Relaxed structures from a DFT study of the reaction SiCl2SiCl3* → SiCl3* + SiCl2* on Si-terminated tetragonal MoSi2(112) precovered with 7.3 N per nm²

They can include metastable forms and reference structures, such as a clean host or a free molecule. Learned potentials proposed many of the starting structures, and made any amorphous part.

A slab (Mo24N9Si60), relaxed in rev-vdW-DF2 with the first 48 atoms held:
93
Lattice="12.8556 0 0 -3.222 9.6417 0 0 0 27.5" pbc="T T F"
Si 3.178 3.18 6
Si 9.606 3.18 6
Si -0.039 6.394 6
Si 6.389 6.394 6
Si 3.172 9.608 6
Si 9.6 9.608 6
Si 5.609 2.397 6.673
Si 12.036 2.397 6.673
Si 2.392 5.611 6.673
Si 8.82 5.611 6.673
Si -0.825 8.825 6.673
Si 5.603 8.825 6.673
Mo 1.581 1.583 7.321
Mo 8.009 1.583 7.321
Mo 4.793 4.797 7.321
Mo 11.22 4.797 7.321
Mo 1.576 8.011 7.321
Mo 8.004 8.011 7.321
Si 3.982 0.769 7.968
Si 10.41 0.769 7.968
Si 0.765 3.983 7.968
Si 7.193 3.983 7.968
Si 3.977 7.197 7.968
Si 10.404 7.197 7.968
Si 3.196 3.199 8.641
Si 9.624 3.199 8.641
Si -0.02 6.413 8.641
Si 6.407 6.413 8.641
Si 3.191 9.627 8.641
Si 9.619 9.627 8.641
Mo 5.597 2.385 9.289
Mo 12.024 2.385 9.289
Mo 2.38 5.599 9.289
Mo 8.808 5.599 9.289
Mo -0.836 8.813 9.289
Mo 5.591 8.813 9.289
Si 1.57 1.571 9.937
Si 7.997 1.571 9.937
Si 4.781 4.785 9.937
Si 11.209 4.785 9.937
Si 1.564 7.999 9.937
Si 7.992 7.999 9.937
Si 4 0.787 10.609
Si 10.428 0.787 10.609
Si 0.784 4.001 10.609
Si 7.212 4.001 10.609
Si 3.995 7.215 10.609
Si 10.423 7.215 10.609
Mo 3.163 3.195 11.239
Mo 6.401 6.395 11.22
Mo -3.212 9.613 11.245
Mo 9.602 3.209 11.334
Mo 0 6.408 11.349
Mo 3.196 9.626 11.277
Si 5.573 2.361 11.931
Si 12.007 2.415 11.903
Si 2.409 5.635 11.899
Si 8.784 5.605 11.945
Si -0.784 8.818 11.906
Si 5.629 8.776 11.963
Si 4.788 4.839 12.376
Si 8.154 1.502 12.475
Si 1.581 1.562 12.452
Si 8.08 8.041 12.459
Si 11.225 4.85 12.685
Si 1.708 8.139 12.767
Mo 10.556 0.703 13.127
Mo 3.94 0.859 13.236
Mo 0.794 3.939 13.195
Mo 7.059 4.002 13.234
Mo 4.065 7.206 13.226
Mo 10.405 7.254 13.181
Si 9.601 9.57 13.888
Si 0.23 6.379 13.957
Si 2.747 2.811 14.135
Si 6.037 6.056 14.072
N 7.839 2.072 14.176
Si 9.291 3.147 14.328
Si -0.647 2.308 14.424
Si -0.874 8.998 14.486
Si 5.233 3.007 14.613
Si 6.143 8.618 14.553
Si 6.879 0.667 14.665
Si 3.067 5.49 14.726
Si 8.666 6.266 14.705
N 1.342 5.358 14.776
N -0.904 7.313 14.817
N 10.578 2.231 14.906
N 8.532 4.569 14.914
N 5.351 1.304 15.023
N 7.066 7.074 15.048
N 4.466 8.857 14.986
N 3.746 3.878 15.118
